Relaxed structures from a DFT study of Cu on Zr's site in ZrO2 (P21/c)

They can include metastable forms and reference structures, such as a clean host or a free molecule. Learned potentials proposed many of the starting structures, and made any amorphous part.

A periodic cell (CuO96Zr47, charge -1), relaxed in r2SCAN:
144
Lattice="-4.2817 -10.4501 -5.2588 4.2817 -10.4501 5.2588 -11.1779 5.2251 5.2588" pbc="T T T"
Zr -3.362 -10.262 -3.75
O -4.837 -9.013 -2.72
O -4.461 -11.772 -2.512
O -4.426 -6.547 -2.503
O -2.641 -14.813 -1.827
O -7.781 -9.576 -1.806
O -2.642 -9.612 -1.777
Cu -3.493 -8.006 -1.821
O -2.635 -4.359 -1.799
Zr -6.012 -10.624 -1.463
Zr -6.029 -5.47 -1.472
Zr -3.817 -13.28 -1.107
Zr -8.967 -8.061 -1.092
O -2.1 -7.116 -0.986
O -2.085 -17.408 -0.829
O -7.219 -12.175 -0.818
O -2.069 -12.206 -0.828
O -12.4 -6.971 -0.823
O -7.262 -6.971 -0.827
O -0.238 -19.64 -0.115
O -5.39 -14.417 -0.117
O -0.234 -14.409 -0.127
O -10.569 -9.186 -0.121
O -0.244 -9.202 -0.109
O -10.544 -3.956 -0.12
O -0.256 -3.964 -0.114
O -5.393 -3.896 -0.129
O -5.579 -9.294 0.02
O -4.873 -11.761 0.116
O -10.083 -6.49 0.116
O -5.033 -6.373 0.181
O -3.056 -13.953 0.811
O -8.266 -8.678 0.841
O -13.375 -3.477 0.833
O -8.221 -3.477 0.83
O -3.087 -3.434 0.835
O -3.114 -8.707 1.009
Zr -1.338 -18.042 1.082
Zr -6.476 -12.84 1.104
Zr -1.342 -12.838 1.11
Zr -1.469 -7.682 1.057
Zr -11.646 -7.632 1.095
Zr -6.427 -7.643 1.07
Zr -11.628 -2.397 1.094
Zr -6.478 -2.387 1.099
Zr -1.349 -2.376 1.111
Zr -4.237 -15.459 1.535
Zr 0.903 -15.435 1.513
Zr -9.393 -10.222 1.524
Zr -4.279 -10.205 1.514
Zr 0.892 -10.222 1.532
Zr -9.384 -5.017 1.534
Zr -4.267 -5 1.516
Zr 0.86 -5.028 1.513
Zr -4.231 0.23 1.531
O -2.481 -16.54 1.825
O -7.672 -11.317 1.813
O -2.52 -11.336 1.817
O -12.821 -6.096 1.813
O -7.68 -6.105 1.827
O -2.499 -6.038 1.754
O -7.665 -0.856 1.8
O -2.47 -0.806 1.797
O -5.818 -14.341 2.509
O -0.668 -14.337 2.51
O -10.986 -9.107 2.507
O -0.682 -9.105 2.514
O -10.983 -3.885 2.516
O -5.833 -3.873 2.516
O -0.679 -3.863 2.514
O -5.827 1.344 2.512
O -5.841 -9.095 2.582
O -5.35 -17.024 2.745
O -10.515 -11.8 2.738
O -5.364 -11.813 2.749
O -0.187 -11.794 2.744
O -10.504 -6.575 2.75
O -0.205 -6.568 2.739
O -10.497 -1.349 2.726
O -5.334 -1.341 2.742
O -5.333 -6.569 2.768
O 1.65 -9.568 3.449
O -8.663 -14.812 3.456
O -3.498 -14.819 3.462
O -8.671 -9.597 3.469
O -3.547 -9.643 3.531
O -8.665 -4.357 3.46
O -3.505 -4.359 3.469
O -8.664 0.861 3.453
Zr -6.924 -15.898 3.732
Zr -12.085 -10.659 3.711
Zr -6.915 -10.667 3.737
Zr -1.788 -10.664 3.731
Zr -6.922 -5.454 3.722
Zr -12.065 -5.446 3.743
Zr -1.77 -5.444 3.72
Zr -12.103 -0.238 3.711
Zr -6.922 -0.22 3.726
Zr 0.451 -8.045 4.14
Zr -9.841 -13.278 4.154
Zr -4.676 -13.291 4.154
Zr 0.463 -13.268 4.152
Zr -9.837 -8.055 4.154
Zr -4.688 -8.064 4.165
Zr -9.859 -2.83 4.156
Zr -4.673 -2.827 4.157
Zr -9.853 2.377 4.162
O -8.105 -12.208 4.433
O -2.945 -12.212 4.439
O 2.206 -12.187 4.434
O -8.106 -6.971 4.45
O -2.932 -6.988 4.417
O -8.118 -1.742 4.43
O -1.103 -9.167 5.145
O -6.259 -3.952 5.141
O -6.275 -9.183 5.175
O -11.017 -1.275 5.33
O -10.936 -11.713 5.366
O -5.778 -11.716 5.37
O -0.625 -11.691 5.373
O -10.933 -6.495 5.378
O -5.784 -6.489 5.383
O -0.616 -6.491 5.379
O -5.785 -1.263 5.368
O -10.932 3.949 5.371
O -9.1 -8.683 6.092
O -3.95 -8.68 6.108
O 1.229 -8.691 6.078
O -9.102 -3.472 6.076
O -3.939 -3.469 6.086
O -9.107 1.735 6.079
Zr -7.356 -7.612 6.369
Zr -2.2 -7.618 6.361
Zr -7.363 -2.391 6.351
Zr -5.124 -10.228 6.787
Zr -5.121 -5 6.781
O -8.534 -11.299 7.031
O -8.562 -0.872 7.048
O -8.543 -6.081 7.067
O -3.383 -6.081 7.059
O -6.714 -9.115 7.787
O -6.7 -3.879 7.769
O -6.221 -6.574 8.004
Zr -7.798 -5.44 8.986

A periodic cell (CuO96Zr47, charge -2, net moment 1 μB), relaxed in r2SCAN:
144
Lattice="-4.2817 -10.4501 -5.2588 4.2817 -10.4501 5.2588 -11.1779 5.2251 5.2588" pbc="T T T"
Zr -3.372 -10.235 -3.716
O -4.941 -9.089 -2.758
O -4.482 -6.512 -2.55
O -4.467 -11.795 -2.514
O -2.64 -14.825 -1.815
O -2.625 -9.656 -1.801
O -7.793 -9.582 -1.803
O -2.638 -4.352 -1.804
Cu -3.522 -7.98 -1.703
Zr -5.997 -10.602 -1.486
Zr -6.025 -5.476 -1.498
Zr -3.817 -13.284 -1.106
Zr -8.968 -8.061 -1.093
O -2.052 -7.03 -0.891
O -2.085 -17.416 -0.824
O -7.219 -12.173 -0.817
O -2.059 -12.238 -0.834
O -12.393 -6.98 -0.834
O -7.265 -6.97 -0.827
O -0.232 -19.633 -0.123
O -5.396 -14.414 -0.116
O -0.235 -14.421 -0.119
O -10.565 -9.189 -0.121
O -0.235 -9.196 -0.111
O -10.545 -3.958 -0.12
O -0.255 -3.962 -0.108
O -5.396 -3.898 -0.133
O -5.573 -9.282 0.019
O -4.869 -11.751 0.109
O -10.08 -6.49 0.113
O -5.027 -6.377 0.173
O -3.063 -13.951 0.816
O -8.266 -8.675 0.841
O -13.369 -3.478 0.823
O -8.224 -3.478 0.827
O -3.082 -3.451 0.827
O -3.092 -8.713 1.003
Zr -1.331 -18.062 1.11
Zr -6.474 -12.83 1.096
Zr -1.341 -12.838 1.109
Zr -1.451 -7.654 1.052
Zr -11.643 -7.628 1.099
Zr -6.428 -7.638 1.066
Zr -11.635 -2.393 1.101
Zr -6.483 -2.39 1.096
Zr -1.345 -2.378 1.114
Zr -4.244 -15.459 1.534
Zr 0.888 -15.456 1.527
Zr -9.395 -10.218 1.527
Zr -4.271 -10.194 1.508
Zr 0.89 -10.222 1.53
Zr -9.39 -5.02 1.537
Zr -4.27 -5 1.512
Zr 0.875 -5.026 1.519
Zr -4.236 0.225 1.532
O -2.533 -16.564 1.82
O -7.673 -11.312 1.814
O -2.52 -11.335 1.815
O -12.813 -6.104 1.788
O -7.678 -6.101 1.825
O -2.509 -6.041 1.782
O -7.67 -0.857 1.8
O -2.505 -0.844 1.804
O -5.829 -14.337 2.51
O -0.678 -14.317 2.51
O -10.987 -9.11 2.513
O -0.672 -9.111 2.519
O -10.977 -3.881 2.514
O -5.833 -3.874 2.511
O -0.68 -3.874 2.517
O -5.834 1.343 2.512
O -5.84 -9.092 2.579
O -5.359 -17.026 2.745
O -10.505 -11.801 2.739
O -5.363 -11.81 2.747
O -0.185 -11.787 2.748
O -10.495 -6.58 2.743
O -0.206 -6.57 2.742
O -10.496 -1.346 2.734
O -5.344 -1.345 2.743
O -5.336 -6.569 2.767
O 1.657 -9.567 3.448
O -8.661 -14.813 3.452
O -3.502 -14.813 3.454
O -8.668 -9.592 3.467
O -3.546 -9.638 3.527
O -8.659 -4.356 3.458
O -3.508 -4.356 3.471
O -8.665 0.858 3.459
Zr -6.926 -15.897 3.732
Zr -12.083 -10.673 3.723
Zr -6.915 -10.666 3.736
Zr -1.786 -10.662 3.728
Zr -6.923 -5.453 3.721
Zr -12.097 -5.441 3.729
Zr -1.773 -5.446 3.723
Zr -12.1 -0.249 3.739
Zr -6.924 -0.222 3.727
Zr 0.463 -13.272 4.149
Zr 0.454 -8.05 4.144
Zr -9.841 -13.28 4.156
Zr -4.68 -13.292 4.151
Zr -9.844 -8.054 4.161
Zr -4.692 -8.065 4.165
Zr -9.857 -2.831 4.162
Zr -4.664 -2.82 4.157
Zr -9.855 2.384 4.165
O -8.103 -12.203 4.434
O -2.95 -12.208 4.438
O 2.203 -12.183 4.439
O -8.109 -6.969 4.448
O -2.944 -6.985 4.423
O -8.105 -1.75 4.429
O -1.116 -9.168 5.143
O -6.253 -3.954 5.139
O -6.276 -9.185 5.172
O -10.932 -11.724 5.36
O -5.78 -11.715 5.374
O -0.632 -11.693 5.372
O -10.934 -6.499 5.385
O -5.787 -6.491 5.383
O -0.629 -6.492 5.376
O -10.934 -1.267 5.357
O -5.781 -1.262 5.371
O -10.935 3.953 5.377
O -9.1 -8.689 6.091
O -3.953 -8.682 6.109
O 1.213 -8.702 6.075
O -9.087 -3.484 6.075
O -3.938 -3.465 6.09
O -9.102 1.734 6.08
Zr -7.366 -7.615 6.372
Zr -2.203 -7.62 6.361
Zr -7.357 -2.392 6.352
Zr -5.131 -10.227 6.793
Zr -5.121 -5 6.779
O -8.536 -11.305 7.046
O -8.543 -6.085 7.073
O -3.385 -6.079 7.054
O -8.547 -0.874 7.056
O -6.701 -9.098 7.784
O -6.697 -3.878 7.766
O -6.218 -6.565 8.009
Zr -7.794 -5.44 8.994

A periodic cell (CuO96Zr47, charge -3), relaxed in r2SCAN:
144
Lattice="-4.2817 -10.4501 -5.2588 4.2817 -10.4501 5.2588 -11.1779 5.2251 5.2588" pbc="T T T"
Zr -3.391 -10.255 -3.747
O -4.977 -9.117 -2.713
O -4.499 -11.774 -2.479
O -4.478 -6.588 -2.518
O -2.632 -14.785 -1.814
O -7.802 -9.582 -1.792
O -2.628 -9.583 -1.814
O -2.654 -4.405 -1.798
Zr -6.065 -10.674 -1.514
Zr -6.038 -5.437 -1.534
Zr -3.828 -13.276 -1.108
Zr -8.971 -8.052 -1.097
Zr -3.816 -8.073 -1.106
O -2.091 -17.403 -0.8
O -7.252 -12.195 -0.812
O -2.105 -12.175 -0.812
O -12.355 -6.984 -0.832
O -7.226 -6.974 -0.829
O -2.082 -6.993 -0.828
O -5.398 -14.395 -0.124
O -0.253 -14.406 -0.117
O -10.531 -9.189 -0.114
O -5.407 -9.184 -0.102
O -0.228 -9.186 -0.115
O -10.526 -3.965 -0.118
O -5.402 -3.955 -0.113
O -0.24 -3.986 -0.113
O -0.195 -19.581 -0.024
O -4.93 -11.718 0.132
O -10.048 -6.495 0.121
O -4.905 -6.492 0.102
O -3.07 -13.931 0.816
O -8.223 -8.692 0.838
O -3.087 -8.714 0.819
O -13.323 -3.533 0.807
O -8.223 -3.462 0.837
O -3.073 -3.494 0.837
Zr -1.319 -18.086 1.103
Zr -6.515 -12.859 1.104
Zr -1.325 -12.835 1.102
Zr -11.652 -7.621 1.096
Zr -6.485 -7.615 1.099
Zr -1.331 -7.634 1.104
Zr -11.651 -2.402 1.096
Zr -6.481 -2.384 1.1
Zr -1.322 -2.352 1.053
Zr -4.244 -15.452 1.527
Zr 0.906 -15.452 1.52
Zr -9.414 -10.231 1.539
Zr -4.264 -10.236 1.539
Zr -9.405 -5.006 1.527
Zr -4.251 -5 1.514
Zr 0.908 -4.989 1.514
Zr -4.26 0.231 1.533
Zr 1.002 -10.24 1.565
O -2.514 -16.528 1.813
O -7.672 -11.313 1.807
O -2.541 -11.336 1.816
O -12.797 -6.101 1.827
O -7.652 -6.064 1.774
O -2.52 -6.098 1.8
O -7.671 -0.851 1.792
O -2.552 -0.877 1.838
O -5.811 -14.324 2.514
O -0.675 -14.336 2.502
O -10.974 -9.083 2.52
O -5.84 -9.104 2.517
O -0.787 -9.09 2.51
O -10.975 -3.88 2.515
O -5.827 -3.879 2.509
O -0.67 -3.869 2.508
O -5.836 1.359 2.518
O -0.201 -11.796 2.74
O -10.476 -6.558 2.75
O -5.34 -6.577 2.718
O -0.196 -6.559 2.738
O -10.497 -1.35 2.746
O -5.363 -1.343 2.75
O -5.324 -17.02 2.751
O -5.359 -11.796 2.758
O -10.497 -11.734 2.769
O 1.523 -9.527 3.412
O -3.508 -4.361 3.445
O -8.667 0.884 3.433
O -8.625 -14.813 3.458
O -3.499 -14.804 3.463
O -8.664 -9.602 3.457
O -3.525 -9.598 3.459
O -8.662 -4.373 3.459
Zr -6.922 -15.901 3.725
Zr -12.081 -10.671 3.744
Zr -6.936 -10.68 3.748
Zr -1.756 -10.654 3.72
Zr -6.921 -5.456 3.725
Zr -12.065 -5.447 3.741
Zr -1.772 -5.437 3.72
Zr -12.071 -0.226 3.735
Zr -6.95 -0.204 3.727
Zr -9.873 -13.33 4.147
Zr 0.446 -8.057 4.143
Zr -9.897 2.467 4.133
Zr -4.682 -13.274 4.163
Zr 0.521 -13.264 4.167
Zr -9.828 -8.051 4.162
Zr -4.699 -8.056 4.155
Zr -9.836 -2.833 4.162
Zr -4.7 -2.846 4.169
O -8.058 -7.039 4.348
O 2.226 -12.276 4.44
O -8.111 -12.205 4.435
O -2.951 -12.192 4.439
Cu 2.936 -10.474 4.396
O -2.95 -6.977 4.418
O -8.103 -1.736 4.415
O -6.253 -9.197 5.146
O -6.278 -3.961 5.123
O -1.127 -9.178 5.154
O -5.775 -6.479 5.312
O -10.933 -11.707 5.379
O -5.783 -11.723 5.381
O -0.627 -11.706 5.375
O -10.955 -6.511 5.359
O -0.654 -6.462 5.381
O -10.934 -1.277 5.373
O -5.78 -1.268 5.384
O -10.753 3.809 5.517
O -9.095 -8.725 6.075
O -3.943 -8.692 6.074
O 1.192 -8.688 6.105
O -3.937 -3.495 6.067
O -9.087 -3.437 6.068
O -9.034 1.683 6.063
Zr -7.346 -7.575 6.39
Zr -2.217 -7.597 6.361
Zr -7.344 -2.389 6.38
Zr -5.137 -10.211 6.797
O -8.541 -6.097 6.841
Zr -5.193 -5.031 6.833
O -3.348 -6.059 7.05
O -8.551 -11.343 7.067
O -8.548 -0.876 7.088
O -6.581 -3.758 7.719
O -6.751 -9.141 7.781
O -6.035 -6.676 7.867
